Relaxed structures from a DFT study of the Si-terminated fluorite NiSi2(111) / 4 atomic planes of bcc Ta(110) / Si-terminated fluorite NiSi2(111) junction

They can include metastable forms and reference structures, such as a clean host or a free molecule. Learned potentials proposed many of the starting structures, and made any amorphous part.

The stack (40 Ni, 80 Si and 32 Ta atoms), relaxed in r2SCAN under constraints:
152
Lattice="6.601 0 0 -3.3005 9.4634 0 0 0 48" pbc="T T F"
Si 2.15 0 6.5
Si 5.45 1.893 6.5
Si 2.15 3.785 6.5
Si -1.151 5.678 6.5
Si 2.15 7.571 6.5
Ni 6.556 0 7.282
Ni 3.255 1.893 7.282
Ni -0.045 3.785 7.282
Ni 3.255 5.678 7.282
Ni -0.045 7.571 7.282
Si 4.361 0 8.065
Si 1.06 1.893 8.065
Si 4.361 3.785 8.065
Si 1.06 5.678 8.065
Si -2.24 7.571 8.065
Si 6.563 0 9.616
Si 3.262 1.893 9.616
Si -0.038 3.785 9.616
Si 3.262 5.678 9.616
Si -0.038 7.571 9.616
Ni 4.367 0 10.398
Ni 1.067 1.893 10.398
Ni 4.367 3.785 10.398
Ni 1.067 5.678 10.398
Ni -2.233 7.571 10.398
Si 2.172 0 11.18
Si 5.473 1.893 11.18
Si 2.172 3.785 11.18
Si -1.128 5.678 11.18
Si 2.172 7.571 11.18
Si 4.374 0.02 12.715
Si 1.069 1.878 12.732
Si 4.37 3.802 12.732
Si 1.073 5.66 12.715
Si -2.228 7.571 12.747
Ni 5.463 1.933 13.512
Ni 2.162 3.746 13.513
Ni -1.087 5.69 13.535
Ni 2.135 7.571 13.478
Ni -1.087 9.453 13.534
Si 6.578 0.005 14.196
Si 3.277 5.674 14.196
Si 3.289 1.883 14.382
Si -0.011 3.796 14.383
Si -0.017 7.571 14.407
Si 2.121 7.571 15.813
Si 5.482 1.93 15.855
Si 2.181 3.751 15.855
Si -1.067 5.707 15.903
Si -1.067 9.435 15.902
Ni 3.281 5.693 16.413
Ni 3.28 9.45 16.413
Ni 3.323 1.901 16.759
Ni 0.023 3.778 16.762
Ni -0.013 7.571 16.878
Si 1.053 1.704 17.335
Si 4.351 3.973 17.339
Si -2.396 7.572 17.372
Si 4.603 0.03 17.457
Si 1.304 5.644 17.46
Ta -0.062 0.338 19.36
Ta 4.867 2.74 19.448
Ta 1.558 2.939 19.442
Ta 3.237 5.337 19.365
Ta 3.128 0.497 19.462
Ta -0.175 5.185 19.463
Ta 1.445 7.569 19.471
Ta -1.672 7.576 19.736
Ta 4.848 0.468 21.749
Ta -0.095 2.833 21.728
Ta 3.199 2.833 21.736
Ta 1.547 0.465 21.799
Ta -1.761 5.201 21.784
Ta 1.553 5.202 21.762
Ta -0.067 7.562 21.89
Ta 3.149 7.571 21.854
Ta 1.591 2.827 24.022
Ta 4.807 2.836 23.987
Ta -0.107 0.469 24.078
Ta 3.193 0.467 24.128
Ta -0.1 5.197 24.092
Ta 3.187 5.196 24.114
Ta -1.765 7.564 24.149
Ta 1.541 7.565 24.141
Ta -0.189 2.822 26.14
Ta 4.913 0.437 26.415
Ta 3.295 2.829 26.405
Ta -1.685 5.213 26.414
Ta 3.183 7.459 26.435
Ta -0.127 7.658 26.429
Ta 1.502 0.596 26.517
Ta 1.503 5.061 26.512
Si 3.438 0.904 28.419
Si 3.437 4.754 28.416
Si 0.536 2.826 28.504
Si 0.39 6.425 28.537
Si -2.913 8.693 28.541
Ni 4.754 2.827 28.998
Ni -1.883 6.619 29.114
Ni 1.417 8.497 29.117
Ni 1.46 0.948 29.464
Ni 1.46 4.704 29.463
Si 5.808 0.962 29.974
Si -0.793 4.691 29.973
Si 2.56 6.647 30.021
Si -0.741 8.468 30.021
Si 2.619 2.826 30.064
Si 4.758 2.827 31.469
Si -1.849 6.602 31.493
Si 1.452 8.515 31.494
Si 1.464 0.929 31.681
Si 1.464 4.724 31.68
Ni 5.828 0.945 32.343
Ni -0.773 4.708 32.342
Ni 2.606 2.827 32.399
Ni 2.579 6.651 32.364
Ni -0.722 8.465 32.364
Si 0.368 2.827 33.129
Si 0.371 6.596 33.144
Si -2.929 8.52 33.144
Si 3.668 0.915 33.161
Si 3.668 4.738 33.161
Si 5.87 0.935 34.696
Si 2.569 2.827 34.696
Si -0.731 4.72 34.696
Si 2.569 6.613 34.696
Si -0.731 8.505 34.696
Ni 3.674 0.935 35.478
Ni 0.374 2.827 35.478
Ni 3.674 4.72 35.478
Ni 0.374 6.613 35.478
Ni -2.927 8.505 35.478
Si 1.479 0.935 36.261
Si 4.78 2.827 36.261
Si 1.479 4.72 36.261
Si -1.821 6.613 36.261
Si 1.479 8.505 36.261
Si 3.681 0.935 37.812
Si 0.381 2.827 37.812
Si 3.681 4.72 37.812
Si 0.381 6.613 37.812
Si -2.92 8.505 37.812
Ni 1.486 0.935 38.594
Ni 4.787 2.827 38.594
Ni 1.486 4.72 38.594
Ni -1.814 6.613 38.594
Ni 1.486 8.505 38.594
Si 5.892 0.935 39.376
Si 2.592 2.827 39.376
Si -0.709 4.72 39.376
Si 2.592 6.613 39.376
Si -0.709 8.505 39.376

The stack (41 Ni, 82 Si and 32 Ta atoms), relaxed in r2SCAN under constraints:
155
Lattice="6.601 0 0 -3.3005 9.4634 0 0 0 48" pbc="T T F"
Si 2.15 0 6.5
Si 5.45 1.893 6.5
Si 2.15 3.785 6.5
Si -1.151 5.678 6.5
Si 2.15 7.571 6.5
Ni 6.556 0 7.282
Ni 3.255 1.893 7.282
Ni -0.045 3.785 7.282
Ni 3.255 5.678 7.282
Ni -0.045 7.571 7.282
Si 4.361 0 8.065
Si 1.06 1.893 8.065
Si 4.361 3.785 8.065
Si 1.06 5.678 8.065
Si -2.24 7.571 8.065
Si 6.563 0 9.616
Si 3.262 1.893 9.616
Si -0.038 3.785 9.616
Si 3.262 5.678 9.616
Si -0.038 7.571 9.616
Ni 4.367 0 10.398
Ni 1.067 1.893 10.398
Ni 4.367 3.785 10.398
Ni 1.067 5.678 10.398
Ni -2.233 7.571 10.398
Si 2.172 0 11.18
Si 5.473 1.893 11.18
Si 2.172 3.785 11.18
Si -1.128 5.678 11.18
Si 2.172 7.571 11.18
Si 4.375 0.001 12.747
Si 1.074 1.913 12.715
Si 4.37 3.772 12.732
Si 1.069 5.695 12.732
Si -2.227 7.553 12.715
Ni 2.136 0 13.477
Ni 5.515 1.883 13.533
Ni 2.162 3.827 13.513
Ni -1.139 5.64 13.515
Ni 2.214 7.582 13.535
Si 3.278 1.898 14.192
Si -0.023 7.567 14.198
Si 6.585 0.001 14.407
Si -0.011 3.777 14.383
Si 3.288 5.689 14.385
Si 2.123 0.002 15.811
Si 5.537 1.868 15.901
Si 2.181 3.825 15.856
Si -1.119 5.645 15.858
Si 2.234 7.599 15.904
Ni 3.283 1.882 16.407
Ni -0.019 7.587 16.417
Ni 0.023 3.794 16.764
Ni 3.322 5.671 16.768
Ni 6.591 0.002 16.874
Si 4.351 3.599 17.338
Si 1.05 5.865 17.343
Si 4.205 0.008 17.361
Si 1.309 1.926 17.456
Si -1.998 7.532 17.461
Ta 3.25 2.229 19.362
Ta 1.576 4.626 19.445
Ta -0.054 7.208 19.382
Ta -0.16 2.387 19.464
Ta 4.876 4.818 19.452
Ta 3.137 7.049 19.478
Ta -1.848 9.45 19.456
Ta 1.643 9.446 19.714
Ta 1.56 2.367 21.734
Ta 4.854 2.364 21.767
Ta -0.091 4.721 21.773
Ta 3.211 4.734 21.775
Ta -1.739 7.069 21.782
Ta 1.548 7.074 21.801
Ta -0.141 9.443 21.816
Ta 3.249 9.44 21.847
Ta -0.066 2.362 24.016
Ta 3.174 2.376 24.009
Ta 1.534 4.732 24.139
Ta 4.865 4.716 24.126
Ta -0.14 7.067 24.1
Ta 3.237 7.068 24.083
Ta -1.719 9.442 24.12
Ta 1.523 9.44 24.096
Ta 4.832 2.364 26.158
Ta 1.578 2.35 26.332
Ta 1.549 7.076 26.258
Ta 6.508 0.032 26.366
Ta -1.875 7.1 26.519
Ta 3.201 4.654 26.588
Ta -0.092 4.756 26.711
Ta -0.084 9.42 26.705
Si -0.35 2.318 28.126
Si 3.434 2.203 28.253
Si -0.088 7.224 28.322
Si 2.08 8.499 28.408
Si 1.346 0.475 28.497
Si 1.982 5.894 28.486
Ni 1.475 3.577 28.771
Si 4.632 5.486 28.771
Ni 0.093 9.249 29.638
Ni 0.135 5.464 29.871
Ni 3.425 7.216 29.901
Ni 3.567 3.667 29.995
Ni 0.289 1.681 30.132
Si 2.469 1.753 30.621
Si -0.869 3.554 30.644
Si -1 7.381 30.638
Si 2.382 9.293 30.658
Si 2.318 5.393 30.787
Si 0.166 9.278 32.004
Si 0.142 5.492 32.148
Si 3.517 3.606 32.225
Si 3.442 7.383 32.158
Si 0.182 1.723 32.313
Ni 2.414 1.698 33.013
Ni -0.94 7.403 32.989
Ni 2.328 9.261 33.018
Ni -0.922 3.634 33.061
Ni 2.338 5.495 33.061
Si 4.576 1.707 33.793
Si 1.275 3.589 33.791
Si 4.555 5.516 33.785
Si 1.233 7.391 33.796
Si -2.043 9.279 33.76
Si 2.361 1.709 35.34
Si -0.94 3.602 35.34
Si 2.361 5.494 35.34
Si -0.94 7.387 35.34
Si 2.361 9.28 35.34
Ni 4.556 1.709 36.123
Ni 1.256 3.602 36.123
Ni 4.556 5.494 36.123
Ni 1.256 7.387 36.123
Ni -2.045 9.28 36.123
Si 0.15 1.709 36.905
Si 3.451 3.602 36.905
Si 0.15 5.494 36.905
Si 3.451 7.387 36.905
Si 0.15 9.28 36.905
Si 4.549 1.709 38.456
Si 1.249 3.602 38.456
Si 4.549 5.494 38.456
Si 1.249 7.387 38.456
Si -2.052 9.28 38.456
Ni 0.143 1.709 39.238
Ni 3.444 3.602 39.238
Ni 0.143 5.494 39.238
Ni 3.444 7.387 39.238
Ni 0.143 9.28 39.238
Si 2.338 1.709 40.02
Si -0.962 3.602 40.02
Si 2.338 5.494 40.02
Si -0.962 7.387 40.02
Si 2.338 9.28 40.02

One of the parted halves (20 Ni, 40 Si and 32 Ta atoms), relaxed in r2SCAN with the first 30 atoms held:
92
Lattice="6.601 0 0 -3.3005 9.4634 0 0 0 48" pbc="T T F"
Si 2.15 0 6.5
Si 5.45 1.893 6.5
Si 2.15 3.785 6.5
Si -1.151 5.678 6.5
Si 2.15 7.571 6.5
Ni 6.556 0 7.282
Ni 3.255 1.893 7.282
Ni -0.045 3.785 7.282
Ni 3.255 5.678 7.282
Ni -0.045 7.571 7.282
Si 4.361 0 8.065
Si 1.06 1.893 8.065
Si 4.361 3.785 8.065
Si 1.06 5.678 8.065
Si -2.24 7.571 8.065
Si 6.563 0 9.616
Si 3.262 1.893 9.616
Si -0.038 3.785 9.616
Si 3.262 5.678 9.616
Si -0.038 7.571 9.616
Ni 4.367 0 10.398
Ni 1.067 1.893 10.398
Ni 4.367 3.785 10.398
Ni 1.067 5.678 10.398
Ni -2.233 7.571 10.398
Si 2.172 0 11.18
Si 5.473 1.893 11.18
Si 2.172 3.785 11.18
Si -1.128 5.678 11.18
Si 2.172 7.571 11.18
Si 4.373 0.02 12.715
Si 1.069 1.878 12.732
Si 4.37 3.801 12.732
Si 1.073 5.66 12.715
Si -2.228 7.571 12.746
Ni 5.463 1.932 13.514
Ni 2.162 3.747 13.512
Ni -1.087 5.69 13.533
Ni 2.135 7.571 13.477
Ni -1.088 9.453 13.533
Si 6.579 0.004 14.196
Si 3.278 5.674 14.194
Si 3.289 1.883 14.379
Si -0.011 3.796 14.38
Si -0.016 7.572 14.405
Si 2.124 7.573 15.811
Si 5.483 1.93 15.857
Si 2.182 3.751 15.855
Si -1.064 5.706 15.901
Si -1.064 9.438 15.902
Ni 3.284 5.693 16.41
Ni 3.285 9.45 16.413
Ni 3.324 1.902 16.756
Ni 0.023 3.779 16.759
Ni -0.01 7.572 16.876
Si 1.053 1.709 17.338
Si 4.351 3.97 17.335
Si -2.392 7.568 17.364
Si 4.605 0.038 17.455
Si 1.305 5.643 17.455
Ta -0.053 0.352 19.366
Ta 4.878 2.751 19.448
Ta 1.575 2.942 19.447
Ta 3.248 5.337 19.363
Ta 3.143 0.505 19.471
Ta -0.158 5.188 19.471
Ta 1.458 7.577 19.455
Ta -1.663 7.578 19.724
Ta 4.866 0.486 21.746
Ta -0.085 2.847 21.745
Ta 3.215 2.844 21.744
Ta 1.564 5.206 21.746
Ta 1.557 0.48 21.782
Ta -1.742 5.212 21.782
Ta 3.161 7.577 21.824
Ta -0.042 7.578 21.853
Ta -0.093 0.487 24.087
Ta 3.214 0.488 24.096
Ta 1.561 2.843 24.067
Ta 4.862 2.849 24.067
Ta -0.087 5.204 24.097
Ta 3.208 5.204 24.087
Ta -1.742 7.577 24.123
Ta 1.563 7.577 24.126
Ta 1.56 0.487 26.316
Ta 4.859 0.489 26.311
Ta -0.09 2.839 26.303
Ta 3.208 2.85 26.304
Ta -1.737 5.204 26.315
Ta 1.558 5.203 26.311
Ta -0.1 7.577 26.33
Ta 3.22 7.577 26.335

One of the parted halves (20 Ni and 40 Si atoms), relaxed in r2SCAN with the first 30 atoms held:
60
Lattice="6.601 0 0 -3.3005 9.4634 0 0 0 48" pbc="T T F"
Si 5.87 0.935 34.696
Si 2.569 2.827 34.696
Si -0.731 4.72 34.696
Si 2.569 6.613 34.696
Si -0.731 8.505 34.696
Ni 3.674 0.935 35.478
Ni 0.374 2.827 35.478
Ni 3.674 4.72 35.478
Ni 0.374 6.613 35.478
Ni -2.927 8.505 35.478
Si 1.479 0.935 36.261
Si 4.78 2.827 36.261
Si 1.479 4.72 36.261
Si -1.821 6.613 36.261
Si 1.479 8.505 36.261
Si 3.681 0.935 37.812
Si 0.381 2.827 37.812
Si 3.681 4.72 37.812
Si 0.381 6.613 37.812
Si -2.92 8.505 37.812
Ni 1.486 0.935 38.594
Ni 4.787 2.827 38.594
Ni 1.486 4.72 38.594
Ni -1.814 6.613 38.594
Ni 1.486 8.505 38.594
Si 5.892 0.935 39.376
Si 2.592 2.827 39.376
Si -0.709 4.72 39.376
Si 2.592 6.613 39.376
Si -0.709 8.505 39.376
Si 3.646 0.929 28.585
Si 0.346 2.822 28.585
Si 3.647 4.715 28.586
Si 0.346 6.607 28.586
Si -2.955 8.5 28.584
Ni 1.45 0.927 29.296
Ni 4.751 2.82 29.295
Ni 1.45 4.713 29.295
Ni -1.85 6.606 29.295
Ni 1.45 8.498 29.295
Si 5.856 0.927 29.999
Si 2.555 2.82 29.999
Si -0.745 4.713 29.999
Si 2.555 6.606 29.999
Si -0.745 8.498 29.999
Si 1.455 0.931 31.578
Si 4.755 2.824 31.578
Si 1.455 4.716 31.578
Si -1.846 6.609 31.578
Si 1.455 8.502 31.578
Ni 5.861 0.931 32.366
Ni 2.56 2.824 32.366
Ni -0.741 4.716 32.366
Ni 2.56 6.609 32.366
Ni -0.741 8.502 32.366
Si 3.665 0.931 33.149
Si 0.365 2.824 33.149
Si 3.665 4.716 33.149
Si 0.365 6.609 33.149
Si -2.936 8.502 33.149
